Relaxed crystal structures

Tb3ONSe2 (C2/m), relaxed in r2SCANh:
{"group": "C2/m", "cell": {"a": 15.537, "b": 3.91, "c": 9.743, "beta": 98.16}, "sites": [["Tb", "4i", 0.0476, 0, 0.2584], ["Tb", "4i", 0.1942, 0, 0.6752], ["Tb", "4i", 0.3927, 0, 0.0556], ["O", "4i", 0.4627, 0, 0.8623], ["N", "4i", 0.0951, 0, 0.811], ["Se", "4i", 0.2141, 0, 0.1496], ["Se", "4i", 0.37, 0, 0.529]]}

La4O4Se3 (Amm2), relaxed in r2SCANh:
{"group": "Amm2", "cell": {"a": 8.575, "b": 4.099, "c": 13.229}, "sites": [["La", "2a", 0, 0, 0.665], ["La", "2b", 0.5, 0, 0.647], ["La", "4c", 0.2636, 0, 0.3313], ["O", "2a", 0, 0, 0.2619], ["O", "2b", 0.5, 0, 0.2334], ["O", "4c", 0.2562, 0, 0.7361], ["Se", "2b", 0.5, 0, 0.9572], ["Se", "4c", 0.1432, 0, 0.0036]]}

Zr2ON2 (Ibca), relaxed in r2SCANh:
{"group": "Ibca", "cell": {"a": 10.144, "b": 10.079, "c": 10.14}, "sites": [["Zr", "8b", 0.25, 0.25, 0.25], ["Zr", "8c", 0.9684, 0, 0.25], ["Zr", "8d", 0.25, 0.9722, 0], ["Zr", "8e", 0, 0.25, 0.9583], ["O", "16f", 0.3965, 0.1584, 0.3773], ["N", "16f", 0.3778, 0.3912, 0.15], ["N", "16f", 0.1519, 0.3835, 0.3884]]}

Ti2ON2 (Ibca), relaxed in r2SCANh:
{"group": "Ibca", "cell": {"a": 9.419, "b": 9.365, "c": 9.399}, "sites": [["Ti", "8b", 0.25, 0.25, 0.25], ["Ti", "8c", 0.961, 0, 0.25], ["Ti", "8d", 0.25, 0.9664, 0], ["Ti", "8e", 0, 0.25, 0.9523], ["O", "16f", 0.3947, 0.1617, 0.3802], ["N", "16f", 0.381, 0.3915, 0.1544], ["N", "16f", 0.1564, 0.3854, 0.3893]]}

Ti3O3N2 (Cmcm), relaxed in r2SCANh:
{"group": "Cmcm", "cell": {"a": 3.802, "b": 9.728, "c": 9.806}, "sites": [["Ti", "4c", 0, 0.1988, 0.25], ["Ti", "8f", 0, 0.1433, 0.5529], ["O", "4c", 0, 0.7511, 0.25], ["O", "8f", 0, 0.045, 0.1178], ["N", "8f", 0, 0.3067, 0.0773]]}

La3ONSe2 (C2/m), relaxed in r2SCANh:
{"group": "C2/m", "cell": {"a": 16.204, "b": 4.16, "c": 10.086, "beta": 94.46}, "sites": [["La", "4i", 0.0325, 0, 0.2712], ["La", "4i", 0.2044, 0, 0.6741], ["La", "4i", 0.3881, 0, 0.0471], ["O", "4i", 0.4722, 0, 0.8539], ["N", "4i", 0.1047, 0, 0.8167], ["Se", "4i", 0.206, 0, 0.1554], ["Se", "4i", 0.3785, 0, 0.5121]]}
